Relaxed structures from a DFT study of interstitial O at the coincidence interface of C54 TiSi2(001) with Si-terminated 3C-SiC(111)

They can include metastable forms and reference structures, such as a clean host or a free molecule. Learned potentials proposed many of the starting structures, and made any amorphous part.

A periodic cell (C28OSi70Ti21), relaxed in r2SCAN with the first 23 atoms held:
120
Lattice="7.1153 4.1324 0 -7.1577 4.1324 0 -0.29 -1.2874 25.1803" pbc="T T T"
Si -1.06 2.913 21.237
Si 0.956 5.28 21.221
Si -0.024 -0.039 21.256
Si 2.013 2.316 21.264
Si -4.133 3.515 21.3
Si 4.022 4.667 21.301
Si -2.12 5.855 21.264
C 3.356 1.147 21.791
C 0.277 1.771 21.862
C -2.76 2.281 21.937
C -5.852 2.922 21.937
C 5.426 3.492 21.93
C 2.333 4.121 21.936
C -0.731 4.649 21.858
Ti -1.344 1.059 23.666
Si -1.376 4.418 23.725
Si 1.046 -0.406 23.824
Si 0.933 2.021 23.757
Si 5.71 2.688 23.832
Si -3.173 2.805 23.844
Si 2.775 3.618 23.831
Ti 0.907 5.341 23.764
Ti 3.352 1.139 23.972
Ti 0.053 4.482 0.607
Si -2.329 2.989 0.727
Ti -4.612 4.456 0.728
Ti 4.737 4.5 0.723
Si 2.471 5.954 0.747
Si 0.115 1.743 0.761
Si 0.002 7.222 0.785
Si 2.386 3.062 0.878
Si -2.277 5.91 0.879
Si 0.022 3.096 2.832
Si 0.09 5.852 2.846
Ti 0.084 0.344 2.896
Si -2.25 1.723 2.891
Si 2.471 1.707 2.896
Si -4.738 3.092 2.892
Si 4.802 3.12 2.899
Ti -2.318 4.445 2.881
Ti 2.43 4.508 2.899
Si -1.147 0.99 4.992
Ti -3.498 2.41 5.005
Ti 1.245 2.402 4.983
Si -5.853 3.772 5.011
Si -1.085 3.826 4.985
Si 3.644 3.786 5.011
Si 1.198 5.145 5.019
Si -3.54 5.15 5.007
Ti -1.139 6.528 4.994
Si 1.255 0.971 7.093
Ti -1.148 2.405 7.056
Ti 3.629 2.408 7.149
Si -3.507 3.807 7.135
Si 1.276 3.782 7.105
Si 6.051 3.782 7.119
Si 3.582 5.14 7.109
Si -1.212 5.15 7.132
Ti 1.202 6.524 7.187
Si 0.145 1.873 9.028
Si -2.335 3.04 9.187
Ti 0.073 4.44 9.215
Ti 4.816 4.461 9.187
Si 2.424 3.099 9.322
Ti -4.704 4.454 9.345
Si 2.487 5.808 9.268
Si -2.34 5.901 9.328
Si -0.068 7.152 9.371
Si 0.658 0.766 10.984
Si -2.454 1.652 11.281
Ti -2.264 4.372 11.346
Si 2.938 1.916 11.426
Si 0.013 3.082 11.376
Si 0.087 5.577 11.432
Si -4.41 2.939 11.463
Ti 5.301 3.189 11.59
Ti 2.397 4.431 11.561
O -0.036 -0.027 12.272
Si 2.055 2.29 13.699
Si -1.029 2.975 13.708
Si 4.08 4.732 13.696
Si -2.103 5.777 13.738
Si -4.118 3.499 13.767
Si 0.921 5.327 13.756
Si 0.009 -0.016 13.924
C 5.404 3.487 14.326
C 2.342 4.118 14.26
C 0.33 1.76 14.363
C -2.724 2.341 14.376
C -5.816 2.927 14.437
C -0.711 4.691 14.441
C -3.79 5.263 14.434
Si 5.384 3.495 16.246
Si 2.337 4.105 16.213
Si 0.321 1.753 16.265
Si -2.743 2.329 16.257
Si -5.811 2.915 16.302
Si -0.73 4.69 16.293
Si -3.792 5.271 16.288
C 1.67 0.558 16.902
C -1.385 1.138 16.858
C -4.443 1.724 16.87
C 3.691 2.927 16.86
C 0.647 3.516 16.87
C -2.428 4.094 16.898
C -0.404 6.464 16.888
Si 1.673 0.557 18.781
Si -1.393 1.138 18.754
Si -4.44 1.725 18.763
Si 3.694 2.919 18.76
Si 0.636 3.501 18.754
Si -2.438 4.093 18.774
Si -0.41 6.467 18.764
C -0.028 -0.031 19.38
C 1.991 2.342 19.373
C -1.076 2.907 19.358
C -4.131 3.482 19.394
C 4.033 4.676 19.399
C 0.965 5.278 19.365
C -2.094 5.874 19.371

A periodic cell (C28OSi70Ti21), relaxed in r2SCAN with the first 23 atoms held:
120
Lattice="7.1153 4.1324 0 -7.1577 4.1324 0 -0.29 -1.2874 25.1803" pbc="T T T"
Si -1.06 2.913 21.237
Si 0.956 5.28 21.221
Si -0.024 -0.039 21.256
Si 2.013 2.316 21.264
Si -4.133 3.515 21.3
Si 4.022 4.667 21.301
Si -2.12 5.855 21.264
C 3.356 1.147 21.791
C 0.277 1.771 21.862
C -2.76 2.281 21.937
C -5.852 2.922 21.937
C 5.426 3.492 21.93
C 2.333 4.121 21.936
C -0.731 4.649 21.858
Ti -1.344 1.059 23.666
Si -1.376 4.418 23.725
Si 1.046 -0.406 23.824
Si 0.933 2.021 23.757
Si 5.71 2.688 23.832
Si -3.173 2.805 23.844
Si 2.775 3.618 23.831
Ti 0.907 5.341 23.764
Ti 3.352 1.139 23.972
Ti 0.076 4.502 0.607
Si -2.308 3.007 0.728
Ti -4.594 4.472 0.724
Ti 4.755 4.516 0.723
Si 2.491 5.972 0.741
Si 0.129 1.758 0.755
Si 0.022 7.24 0.783
Si 2.405 3.077 0.877
Si -2.26 5.927 0.875
Si 0.07 3.115 2.829
Si 0.129 5.877 2.84
Ti 0.126 0.368 2.887
Si -2.208 1.744 2.887
Si 2.517 1.725 2.89
Si -4.695 3.112 2.888
Si 4.85 3.14 2.898
Ti -2.271 4.465 2.877
Ti 2.474 4.529 2.891
Si -1.084 1.035 4.988
Ti -3.443 2.447 5.001
Ti 1.306 2.439 4.978
Si -5.796 3.818 4.993
Si -1.03 3.843 4.976
Si 3.699 3.825 5
Si -3.479 5.18 5.001
Si 1.26 5.192 5.003
Ti -1.082 6.563 4.992
Si 1.333 1.013 7.079
Ti -1.06 2.441 7.069
Ti 3.731 2.442 7.122
Si 1.335 3.839 7.078
Si 6.135 3.844 7.111
Si -3.422 3.852 7.132
Si -1.11 5.153 7.117
Si 3.677 5.183 7.103
Ti 1.295 6.577 7.15
Si 0.25 1.838 9.076
Si -2.259 3.061 9.205
Si 2.446 3.13 9.182
Ti 4.888 4.482 9.205
Si 2.558 5.873 9.222
Ti -4.65 4.505 9.318
Ti 0.163 4.485 9.259
Si -2.15 5.901 9.282
Si -0.042 7.157 9.315
Si 0.404 0.506 11.065
Si 3.278 2.068 11.118
Si -2.454 1.672 11.342
Si -0.166 3.004 11.286
Ti -2.234 4.389 11.369
Ti 2.441 4.5 11.39
Si -4.442 3.017 11.453
Si 0.171 5.666 11.516
Ti 5.431 3.3 11.785
O 2.06 2.523 12.249
Si -0.002 -0.051 13.723
Si -1.065 2.949 13.722
Si 4.019 4.719 13.705
Si -2.128 5.748 13.736
Si -4.156 3.485 13.762
Si 0.925 5.29 13.795
Si 2 2.342 13.901
C 5.375 3.469 14.268
C 0.287 1.729 14.351
C -2.758 2.331 14.382
C -5.841 2.91 14.415
C 2.318 4.115 14.403
C -3.839 5.259 14.415
C -0.735 4.669 14.45
Si 5.377 3.487 16.208
Si 0.279 1.722 16.262
Si -2.77 2.321 16.264
Si -5.84 2.914 16.284
Si 2.322 4.111 16.287
Si -0.748 4.676 16.3
Si -3.812 5.263 16.289
C 1.647 0.55 16.895
C -1.415 1.122 16.854
C -4.466 1.735 16.895
C 3.688 2.914 16.867
C 0.619 3.495 16.884
C -2.451 4.087 16.898
C -0.424 6.458 16.876
Si 1.66 0.553 18.779
Si -1.409 1.127 18.753
Si -4.454 1.73 18.774
Si 3.692 2.91 18.763
Si 0.618 3.49 18.761
Si -2.451 4.089 18.776
Si -0.421 6.464 18.757
C -0.039 -0.035 19.378
C 1.983 2.336 19.372
C -1.092 2.898 19.36
C -4.142 3.483 19.4
C 4.021 4.672 19.401
C 0.953 5.273 19.365
C -2.099 5.868 19.374

A periodic cell (C28OSi70Ti21), relaxed in r2SCAN with the first 23 atoms held:
120
Lattice="7.1153 4.1324 0 -7.1577 4.1324 0 -0.29 -1.2874 25.1803" pbc="T T T"
Si -1.06 2.913 21.237
Si 0.956 5.28 21.221
Si -0.024 -0.039 21.256
Si 2.013 2.316 21.264
Si -4.133 3.515 21.3
Si 4.022 4.667 21.301
Si -2.12 5.855 21.264
C 3.356 1.147 21.791
C 0.277 1.771 21.862
C -2.76 2.281 21.937
C -5.852 2.922 21.937
C 5.426 3.492 21.93
C 2.333 4.121 21.936
C -0.731 4.649 21.858
Ti -1.344 1.059 23.666
Si -1.376 4.418 23.725
Si 1.046 -0.406 23.824
Si 0.933 2.021 23.757
Si 5.71 2.688 23.832
Si -3.173 2.805 23.844
Si 2.775 3.618 23.831
Ti 0.907 5.341 23.764
Ti 3.352 1.139 23.972
Ti 0.035 4.482 0.596
Si -2.345 2.992 0.716
Ti -4.627 4.462 0.719
Ti 4.718 4.505 0.706
Si 2.451 5.957 0.737
Si 0.093 1.749 0.752
Si -0.014 7.226 0.771
Si 2.369 3.068 0.866
Si -2.294 5.914 0.871
Si -0.043 3.107 2.818
Si 0.023 5.861 2.827
Ti 0.015 0.353 2.872
Si -2.32 1.729 2.867
Si 2.394 1.717 2.88
Si -4.814 3.106 2.868
Si 4.736 3.137 2.875
Ti -2.384 4.454 2.865
Ti 2.357 4.521 2.877
Si -1.223 1.021 4.954
Ti -3.577 2.435 4.962
Ti 1.166 2.426 4.967
Si -5.933 3.799 4.99
Si -1.164 3.836 4.974
Si 3.562 3.808 4.971
Si -3.618 5.179 4.973
Si 1.12 5.16 5.003
Ti -1.217 6.537 4.959
Ti -1.246 2.42 7.035
Si 5.933 3.812 7.04
Si 3.44 5.184 7.034
Si 1.104 1.015 7.082
Ti 3.515 2.437 7.098
Si -3.666 3.84 7.075
Si 1.132 3.801 7.117
Si -1.303 5.178 7.132
Ti 1.069 6.558 7.155
Ti 4.643 4.457 9.049
Si -0.026 1.733 9.131
Si -2.476 3.178 9.058
Si 2.36 5.858 9.213
Si 2.244 3.041 9.257
Ti -4.862 4.47 9.309
Ti -0.066 4.465 9.292
Si -2.493 5.901 9.265
Si -0.217 7.337 9.298
Si -2.541 1.748 11.025
Si 0.549 0.388 11.329
Si 2.847 1.886 11.343
Ti -2.352 4.35 11.329
Si -0.13 2.943 11.39
Si -4.56 3.002 11.446
Ti 5.36 3.072 11.416
Ti 2.343 4.422 11.385
Si 0.165 5.642 11.548
O 4.314 4.663 12.313
Si 0.081 -0.056 13.74
Si 2.092 2.272 13.702
Si -2.046 5.772 13.726
Si -0.974 2.954 13.75
Si -4.063 3.49 13.762
Si 0.988 5.287 13.795
Si 4.139 4.689 13.966
C 2.403 4.082 14.332
C 0.372 1.727 14.356
C -2.678 2.328 14.41
C -5.759 2.901 14.419
C 5.481 3.459 14.374
C -3.746 5.25 14.426
C -0.666 4.673 14.461
Si 0.354 1.718 16.257
Si -2.704 2.327 16.293
Si -5.776 2.904 16.29
Si 5.458 3.467 16.276
Si 2.367 4.077 16.263
Si -0.692 4.673 16.309
Si -3.757 5.261 16.287
C 1.705 0.541 16.9
C -1.348 1.122 16.874
C -4.411 1.713 16.883
C 3.738 2.907 16.877
C 0.674 3.488 16.882
C -2.396 4.088 16.912
C -0.353 6.441 16.909
Si 1.694 0.547 18.781
Si -1.37 1.128 18.763
Si -4.421 1.719 18.771
Si 3.719 2.906 18.769
Si 0.652 3.485 18.762
Si -2.419 4.089 18.784
Si -0.381 6.455 18.776
C -0.008 -0.039 19.384
C 2.009 2.331 19.375
C -1.062 2.899 19.364
C -4.114 3.475 19.399
C 4.051 4.668 19.403
C 0.986 5.264 19.371
C -2.071 5.867 19.379

A periodic cell (C28OSi70Ti21), relaxed in r2SCAN with the first 23 atoms held:
120
Lattice="7.1153 4.1324 0 -7.1577 4.1324 0 -0.29 -1.2874 25.1803" pbc="T T T"
Si -1.06 2.913 21.237
Si 0.956 5.28 21.221
Si -0.024 -0.039 21.256
Si 2.013 2.316 21.264
Si -4.133 3.515 21.3
Si 4.022 4.667 21.301
Si -2.12 5.855 21.264
C 3.356 1.147 21.791
C 0.277 1.771 21.862
C -2.76 2.281 21.937
C -5.852 2.922 21.937
C 5.426 3.492 21.93
C 2.333 4.121 21.936
C -0.731 4.649 21.858
Ti -1.344 1.059 23.666
Si -1.376 4.418 23.725
Si 1.046 -0.406 23.824
Si 0.933 2.021 23.757
Si 5.71 2.688 23.832
Si -3.173 2.805 23.844
Si 2.775 3.618 23.831
Ti 0.907 5.341 23.764
Ti 3.352 1.139 23.972
Ti 0.046 4.481 0.606
Si -2.337 2.99 0.727
Ti -4.619 4.458 0.728
Ti 4.73 4.501 0.723
Si 2.463 5.954 0.744
Si 0.106 1.745 0.761
Si -0.005 7.224 0.783
Si 2.378 3.062 0.875
Si -2.284 5.91 0.88
Si -0.007 3.098 2.833
Si 0.058 5.855 2.844
Ti 0.053 0.349 2.892
Si -2.28 1.725 2.892
Si 2.443 1.708 2.897
Si -4.768 3.095 2.886
Si 4.779 3.123 2.897
Ti -2.345 4.447 2.885
Ti 2.4 4.509 2.894
Si -1.177 1.007 4.992
Ti -3.531 2.419 5
Ti 1.211 2.407 4.984
Si -5.88 3.786 4.996
Si -1.12 3.825 4.995
Si 3.602 3.771 4.996
Si -3.575 5.148 5.013
Si 1.167 5.15 5.012
Ti -1.171 6.531 4.995
Si 1.177 0.979 7.09
Ti -1.188 2.411 7.081
Si -3.554 3.803 7.144
Si 1.204 3.795 7.103
Si 6 3.799 7.108
Si -1.266 5.145 7.143
Si 3.591 5.13 7.059
Ti 3.579 2.409 7.151
Ti 1.149 6.539 7.154
Si 0.109 1.839 9.098
Si 2.422 5.673 9.112
Si -2.427 3.004 9.231
Ti 4.76 4.439 9.189
Si 2.297 3.07 9.289
Ti -0.011 4.449 9.261
Ti -4.799 4.495 9.29
Si -2.371 5.9 9.339
Si -0.168 7.157 9.347
Si 0.366 0.567 11.102
Si -4.596 2.801 11.136
Si -2.483 1.566 11.338
Si 2.965 2.029 11.354
Si -0.034 3.108 11.408
Ti -2.356 4.35 11.373
Ti 2.322 4.457 11.497
Si 0.098 5.679 11.51
Ti 5.357 3.235 11.725
O -4.102 3.763 12.424
Si 0.032 -0.046 13.688
Si 2.08 2.29 13.682
Si -1.008 2.969 13.708
Si 4.087 4.74 13.685
Si 0.95 5.298 13.774
Si -2.082 5.747 13.752
Si -4.093 3.524 14.027
C 0.343 1.729 14.305
C 5.418 3.476 14.258
C 2.369 4.104 14.276
C -2.698 2.338 14.41
C -5.805 2.916 14.416
C -0.683 4.678 14.459
C -3.766 5.287 14.502
Si 0.336 1.727 16.227
Si 5.412 3.496 16.206
Si 2.355 4.1 16.22
Si -2.714 2.317 16.287
Si -5.818 2.916 16.295
Si -0.71 4.679 16.301
Si -3.769 5.297 16.332
C 1.682 0.555 16.9
C -1.362 1.124 16.851
C -4.435 1.726 16.868
C 3.72 2.943 16.871
C 0.664 3.496 16.858
C -2.41 4.092 16.913
C -0.396 6.462 16.88
Si 0.645 3.491 18.747
Si 1.679 0.556 18.781
Si -1.379 1.13 18.752
Si -4.436 1.725 18.763
Si 3.71 2.926 18.766
Si -2.427 4.091 18.784
Si -0.404 6.467 18.761
C -0.02 -0.034 19.38
C 2.002 2.34 19.37
C -1.067 2.901 19.357
C -4.125 3.481 19.393
C 4.042 4.681 19.4
C 0.97 5.273 19.359
C -2.085 5.874 19.373

A periodic cell (C28OSi70Ti21), relaxed in r2SCAN with the first 23 atoms held:
120
Lattice="7.1153 4.1324 0 -7.1577 4.1324 0 -0.29 -1.2874 25.1803" pbc="T T T"
Si -1.06 2.913 21.237
Si 0.956 5.28 21.221
Si -0.024 -0.039 21.256
Si 2.013 2.316 21.264
Si -4.133 3.515 21.3
Si 4.022 4.667 21.301
Si -2.12 5.855 21.264
C 3.356 1.147 21.791
C 0.277 1.771 21.862
C -2.76 2.281 21.937
C -5.852 2.922 21.937
C 5.426 3.492 21.93
C 2.333 4.121 21.936
C -0.731 4.649 21.858
Ti -1.344 1.059 23.666
Si -1.376 4.418 23.725
Si 1.046 -0.406 23.824
Si 0.933 2.021 23.757
Si 5.71 2.688 23.832
Si -3.173 2.805 23.844
Si 2.775 3.618 23.831
Ti 0.907 5.341 23.764
Ti 3.352 1.139 23.972
Ti 0.079 4.503 0.605
Si -2.305 3.01 0.728
Ti -4.591 4.473 0.722
Ti 4.757 4.518 0.722
Si 2.494 5.973 0.738
Si 0.13 1.76 0.752
Si 0.025 7.24 0.78
Si 2.407 3.077 0.875
Si -2.256 5.927 0.874
Si 0.074 3.118 2.827
Si 0.141 5.875 2.835
Ti 0.132 0.368 2.881
Si -2.201 1.745 2.885
Si 2.526 1.726 2.889
Si -4.688 3.113 2.887
Si 4.853 3.141 2.895
Ti -2.266 4.467 2.878
Ti 2.483 4.53 2.885
Si -1.075 1.038 4.984
Ti -3.436 2.448 5.005
Ti 1.313 2.436 4.976
Si -5.792 3.818 4.987
Si 3.703 3.826 5.005
Si -1.02 3.857 4.98
Si -3.469 5.185 5.007
Si 1.267 5.172 4.997
Ti -1.073 6.564 4.98
Si 1.351 1.008 7.086
Ti -1.047 2.446 7.06
Ti 3.748 2.443 7.135
Si 1.396 3.819 7.08
Si 6.134 3.845 7.088
Si -3.405 3.857 7.147
Si -1.112 5.183 7.116
Si 3.69 5.18 7.115
Ti 1.323 6.57 7.122
Si 0.248 1.858 9.066
Si -2.224 3.079 9.207
Ti 0.182 4.498 9.173
Ti 4.93 4.518 9.214
Si 0.058 7.207 9.235
Si 2.521 3.087 9.264
Si 2.55 5.904 9.255
Ti -4.638 4.522 9.359
Si -2.193 5.998 9.376
Si 0.349 0.536 11.093
Si 0.091 3.037 11.239
Si -0.137 5.82 11.207
Si -2.332 1.728 11.362
Si 3.041 2.002 11.431
Ti -2.137 4.416 11.354
Ti 2.546 4.491 11.355
Si -4.261 3.114 11.461
Ti 5.271 3.397 11.861
O 1.051 5.447 12.355
Si -0.022 -0.037 13.723
Si 2.021 2.301 13.695
Si -1.091 2.951 13.679
Si 4.004 4.739 13.738
Si -2.152 5.735 13.745
Si -4.166 3.489 13.787
Si 0.934 5.308 13.991
C 0.285 1.741 14.303
C 5.355 3.47 14.267
C -2.769 2.338 14.405
C 2.307 4.095 14.372
C -0.739 4.673 14.45
C -3.838 5.248 14.441
C -5.857 2.938 14.468
Si 0.287 1.733 16.23
Si 5.372 3.49 16.21
Si -2.773 2.322 16.271
Si -5.843 2.937 16.32
Si 2.324 4.081 16.272
Si -0.762 4.672 16.31
Si -3.82 5.266 16.294
C -1.409 1.125 16.845
C 1.642 0.566 16.91
C -4.472 1.724 16.889
C 3.688 2.913 16.872
C 0.616 3.493 16.879
C -2.456 4.087 16.909
C -0.431 6.459 16.884
Si -1.406 1.129 18.747
Si 1.657 0.56 18.786
Si -4.457 1.725 18.771
Si 3.691 2.912 18.766
Si 0.616 3.489 18.758
Si -2.453 4.089 18.782
Si -0.426 6.464 18.762
C -0.041 -0.034 19.38
C 1.982 2.341 19.377
C -1.092 2.898 19.361
C -4.146 3.482 19.399
C 4.023 4.673 19.4
C 0.95 5.272 19.365
C -2.102 5.868 19.378

A slab (C28OSi70Ti21, net moment 1 μB), relaxed in r2SCAN with the first 23 atoms held:
120
Lattice="7.1153 4.1324 0 -7.1577 4.1324 0 0 0 36.32" pbc="T T F"
Si 2.013 2.316 14.02
Si -1.06 2.913 13.993
Si 0.956 5.28 13.977
Si -2.12 5.855 14.02
Si -0.066 8.226 14.012
Si -4.133 3.515 14.056
Si 4.022 4.667 14.057
C -3.802 5.279 14.547
C 0.277 1.771 14.618
C -0.731 4.649 14.614
C -2.76 2.281 14.693
C 5.426 3.492 14.686
C 2.333 4.121 14.692
C 1.263 7.054 14.693
Ti -1.344 1.059 16.422
Si 0.933 2.021 16.514
Si -1.376 4.418 16.481
Ti 0.907 5.341 16.52
Si -3.173 2.805 16.6
Si 2.775 3.618 16.587
Si -6.112 3.726 16.58
Si -1.448 6.82 16.588
Ti -3.806 5.271 16.728
Si 2.006 2.318 6.502
Si -1.057 2.916 6.504
Si -4.112 3.499 6.5
Si 4.035 4.677 6.502
Si 0.969 5.273 6.504
Si -2.089 5.854 6.5
Si -0.063 8.226 6.503
C 0.304 1.733 7.103
C -2.753 2.316 7.102
C 5.397 3.494 7.097
C 2.332 4.092 7.099
C -0.728 4.682 7.11
C -3.79 5.271 7.101
C 1.302 7.046 7.101
Si 0.304 1.729 9.001
Si -2.756 2.318 8.999
Si 5.394 3.498 8.995
Si 2.331 4.09 8.998
Si -0.733 4.682 9.002
Si -3.792 5.273 8.999
Si 1.302 7.044 9
C -1.395 1.134 9.616
C 3.695 2.912 9.617
C 0.629 3.503 9.615
C -2.433 4.091 9.619
C -5.487 4.682 9.621
C 2.664 5.857 9.62
C -0.396 6.454 9.614
Si -1.398 1.134 11.506
Si 3.695 2.909 11.511
Si 0.625 3.494 11.501
Si -2.439 4.093 11.512
Si -5.484 4.683 11.516
Si 2.671 5.859 11.511
Si -0.405 6.46 11.501
C 1.986 2.336 12.121
C -1.083 2.905 12.113
C -4.131 3.482 12.143
C 0.964 5.272 12.117
C -2.089 5.87 12.121
C -0.07 8.229 12.126
C 4.029 4.672 12.152
Ti -0.23 3.201 18.558
Si -0.166 0.465 18.716
Si -2.612 1.711 18.679
Ti -4.899 3.176 18.683
Ti 4.454 3.219 18.678
Si 2.184 4.673 18.694
Si -0.287 5.939 18.739
Si 2.1 1.777 18.829
Si -2.561 4.631 18.829
Si -0.261 1.811 20.803
Ti -2.597 3.167 20.846
Si -0.189 4.579 20.808
Ti 2.149 3.23 20.856
Si -4.971 4.564 20.864
Si 4.584 4.582 20.86
Si 2.092 5.944 20.862
Si -2.637 5.972 20.865
Ti -0.243 7.332 20.862
Ti 0.968 1.13 22.972
Si -1.362 2.548 22.974
Si 3.366 2.522 22.977
Si -3.821 3.869 22.978
Si 0.921 3.868 22.989
Si 5.689 3.863 22.975
Ti -1.419 5.254 22.968
Ti 3.339 5.267 22.99
Si 0.985 6.645 22.987
Ti -1.403 1.134 25.078
Si -3.776 2.54 25.123
Si 1.001 2.534 25.099
Si -6.205 3.843 25.108
Si -1.482 3.869 25.12
Si 3.329 3.862 25.096
Ti -3.794 5.27 25.11
Ti 0.946 5.255 25.143
Si -1.378 6.645 25.107
Si -0.105 0.61 27.162
Si -2.618 1.805 27.193
Ti 4.566 3.195 27.207
Si 2.142 1.8 27.256
Ti -5.018 3.174 27.311
Ti -0.235 3.186 27.256
Si 2.192 4.53 27.257
Si -2.65 4.62 27.333
Si -0.385 5.81 27.291
Si 0.008 7.437 29.054
Si -4.429 4.77 29.294
Si 2.268 5.753 29.333
Ti -2.544 3.037 29.375
Si 4.511 4.579 29.426
Si -0.193 1.843 29.501
Ti 2.226 3.153 29.491
Ti -2.18 6.089 29.591
Si -0.176 4.274 29.67
O 4.042 3.389 30.58

A slab (C28OSi70Ti21, net moment 1 μB), relaxed in r2SCAN with the first 23 atoms held:
120
Lattice="7.1153 4.1324 0 -7.1577 4.1324 0 0 0 36.32" pbc="T T F"
Si 2.013 2.316 14.02
Si -1.06 2.913 13.993
Si 0.956 5.28 13.977
Si -2.12 5.855 14.02
Si -0.066 8.226 14.012
Si -4.133 3.515 14.056
Si 4.022 4.667 14.057
C -3.802 5.279 14.547
C 0.277 1.771 14.618
C -0.731 4.649 14.614
C -2.76 2.281 14.693
C 5.426 3.492 14.686
C 2.333 4.121 14.692
C 1.263 7.054 14.693
Ti -1.344 1.059 16.422
Si 0.933 2.021 16.514
Si -1.376 4.418 16.481
Ti 0.907 5.341 16.52
Si -3.173 2.805 16.6
Si 2.775 3.618 16.587
Si -6.112 3.726 16.58
Si -1.448 6.82 16.588
Ti -3.806 5.271 16.728
O -2.898 4.5 5.318
Si -0.058 8.216 6.43
Si -1.026 2.889 6.484
Si -3.912 3.685 6.509
Si 4.009 4.679 6.458
Si 0.983 5.289 6.468
Si -2.245 5.634 6.507
Si 2.004 2.307 6.588
C 5.364 3.4 6.942
C 1.398 7.095 6.954
C 0.298 1.701 7.119
C -2.736 2.323 7.087
C 2.319 4.101 7.105
C -0.726 4.677 7.084
C -3.856 5.331 7.356
Si 5.382 3.466 8.927
Si 1.334 7.064 8.939
Si 0.299 1.715 9.005
Si -2.752 2.318 8.986
Si 2.33 4.097 9.001
Si -0.729 4.678 8.983
Si -3.815 5.295 9.146
C -1.405 1.111 9.583
C 0.626 3.498 9.609
C -2.424 4.088 9.642
C 2.665 5.867 9.606
C -0.379 6.459 9.558
C 3.701 2.94 9.655
C -5.51 4.672 9.667
Si -1.404 1.123 11.492
Si 3.702 2.926 11.529
Si 0.625 3.493 11.496
Si -2.429 4.086 11.522
Si -5.499 4.675 11.539
Si 2.668 5.866 11.505
Si -0.399 6.464 11.475
C 1.987 2.337 12.123
C -1.079 2.893 12.111
C -4.131 3.483 12.149
C 0.963 5.274 12.108
C -2.082 5.872 12.116
C -0.081 8.224 12.129
C 4.027 4.683 12.159
Ti -0.23 3.203 18.558
Si -0.165 0.466 18.717
Si -2.612 1.713 18.68
Ti -4.9 3.178 18.683
Ti 4.454 3.22 18.679
Si 2.184 4.674 18.694
Si -0.289 5.94 18.739
Si 2.1 1.777 18.828
Si -2.561 4.63 18.83
Si -0.265 1.814 20.803
Si -0.194 4.581 20.808
Ti -2.601 3.167 20.85
Ti 2.148 3.231 20.854
Si -4.971 4.565 20.863
Si 4.58 4.583 20.863
Si 2.089 5.944 20.858
Si -2.636 5.97 20.866
Ti -0.246 7.335 20.861
Ti 0.968 1.139 22.968
Si -1.364 2.54 22.978
Si 3.364 2.523 22.975
Si -3.823 3.867 22.986
Si 0.916 3.87 22.978
Si 5.687 3.869 22.978
Ti -1.418 5.255 22.973
Ti 3.333 5.27 22.991
Si 0.987 6.659 22.976
Ti -1.408 1.125 25.1
Si -3.755 2.536 25.136
Si 0.978 2.547 25.098
Si -6.201 3.853 25.095
Si -1.468 3.857 25.127
Si 3.317 3.866 25.092
Ti -3.789 5.273 25.107
Ti 0.937 5.27 25.116
Si -1.385 6.648 25.115
Si -0.079 0.598 27.163
Si 2.103 1.795 27.226
Ti 4.485 3.132 27.209
Si 2.122 4.551 27.214
Si -2.598 1.73 27.265
Ti -4.971 3.205 27.317
Ti -0.242 3.206 27.299
Si -2.607 4.583 27.294
Si -0.329 5.882 27.257
Si 0.167 7.461 29.084
Si -4.217 4.893 29.258
Si 2.444 5.721 29.261
Ti -2.443 3.016 29.393
Ti 2.237 3.195 29.378
Ti -1.847 5.939 29.423
Si -0.097 1.801 29.497
Si 4.679 4.485 29.457
Si -0.058 4.17 29.825
